Relaxed structures: P63mc MgTe(10-10) on Pnma MgB4(100)

1 cell of MgTe(10-10) on 1 of MgB4(100), with [1-210] along [010]; the film is strained by −0.6% and −3.9% in the plane and +2.2% along its normal. The learned potential PET-MAD placed the film on the substrate, for up to three pairs of terminations. DFT then relaxed up to 6 Å on each side of the interface, with the rest of the substrate held and the rest of the film rigid, and the same atoms of each slab alone.

The interface (64 B, 26 Mg and 10 Te atoms), relaxed in r2SCAN+rVV10:
100
Lattice="4.3772 0 0 0 7.3931 0 0 0 53.76" pbc="T T F"
B 1.09 2.844 6.695
B 0.278 4.248 6.726
B 1.903 4.247 6.725
Mg 1.097 6.394 6.693
B 1.095 1.242 7.185
B 3.278 5.044 7.158
B 2.45 0.55 7.944
B 4.116 0.55 7.946
Mg 3.281 2.72 7.912
B 3.282 6.383 8.234
B 1.093 1.083 9.011
Mg 1.096 4.648 8.994
B 0.253 6.909 9.319
B 1.933 6.908 9.317
B 1.094 2.531 9.878
B 3.281 6.222 10.091
B 2.449 3.225 10.603
B 4.116 3.225 10.602
Mg 3.283 1.026 11.103
B 3.283 4.789 11.061
B 1.094 2.604 11.633
Mg 1.094 6.367 11.59
B 0.254 4.16 12.077
B 1.934 4.16 12.077
B 1.094 1.126 12.553
B 3.283 4.823 12.874
B 2.443 0.464 13.35
B 4.123 0.464 13.35
Mg 3.283 2.671 13.837
B 3.283 6.301 13.795
Mg 1.094 4.722 14.324
B 1.094 1.092 14.367
B 0.254 6.929 14.811
B 1.934 6.929 14.811
B 1.094 2.57 15.287
B 3.283 6.267 15.608
B 2.443 3.233 16.084
B 4.123 3.233 16.084
B 3.283 4.789 16.528
Mg 3.283 1.026 16.571
B 1.094 2.604 17.1
Mg 1.094 6.367 17.058
B 0.254 4.16 17.544
B 1.934 4.16 17.544
B 1.094 1.126 18.021
B 3.283 4.823 18.341
B 2.443 0.464 18.818
B 4.123 0.464 18.818
Mg 3.283 2.671 19.304
B 3.283 6.301 19.262
B 1.094 1.092 19.834
Mg 1.094 4.722 19.791
B 0.254 6.929 20.278
B 1.934 6.929 20.278
B 1.094 2.57 20.754
B 3.283 6.267 21.075
B 2.443 3.233 21.551
B 4.123 3.233 21.551
Mg 3.283 1.026 22.038
B 3.283 4.789 21.996
B 1.094 2.63 22.574
Mg 1.094 6.353 22.723
B 0.256 4.171 23.012
B 1.932 4.171 23.012
B 1.095 1.196 23.51
B 3.283 4.846 23.771
B 2.438 0.499 24.278
B 4.128 0.499 24.278
B 3.283 6.33 24.605
Mg 3.286 2.702 24.754
B 1.095 1.055 25.352
B 0.25 6.897 25.657
B 1.939 6.897 25.658
Mg 1.098 4.752 25.847
B 3.284 6.17 26.402
B 1.097 2.39 26.479
B 2.467 3.149 26.993
B 4.104 3.15 26.997
B 3.287 4.579 27.039
Mg 3.284 0.866 27.512
Mg 1.086 4.296 28.985
Te 1.092 7.218 29.361
Te 3.275 3.56 30.69
Mg 3.28 0.786 30.887
Mg 3.278 4.388 33.354
Te 3.28 7.176 33.431
Mg 1.091 0.758 34.793
Te 1.09 3.527 34.832
Te 1.091 7.221 37.42
Mg 1.089 4.452 37.459
Mg 3.28 0.758 38.825
Te 3.278 3.527 38.864
Mg 3.278 4.452 41.491
Te 3.28 7.221 41.452
Mg 1.09 0.806 42.798
Te 1.09 3.57 42.944
Te 1.093 7.276 45.435
Mg 1.092 4.437 45.658
Mg 3.281 1.307 46.235
Te 3.28 3.779 47.186

The strained slab of P63mc MgTe(10-10) alone (10 Mg and 10 Te atoms), relaxed in r2SCAN+rVV10:
20
Lattice="4.3772 0 0 0 7.3931 0 0 0 32" pbc="T T F"
Te 1.098 0.13 6.956
Mg 1.098 5.055 7.907
Mg 3.287 0.794 8.481
Te 3.287 3.632 8.711
Te 3.286 7.322 11.198
Mg 3.283 4.562 11.347
Mg 1.097 0.81 12.651
Te 1.096 3.579 12.691
Mg 1.095 4.504 15.317
Te 1.097 7.273 15.278
Mg 3.286 0.81 16.683
Te 3.284 3.579 16.723
Mg 3.284 4.504 19.349
Te 3.286 7.273 19.31
Mg 1.096 0.858 20.656
Te 1.096 3.621 20.803
Te 1.099 7.328 23.293
Mg 1.098 4.489 23.516
Mg 3.287 1.359 24.093
Te 3.286 3.831 25.044
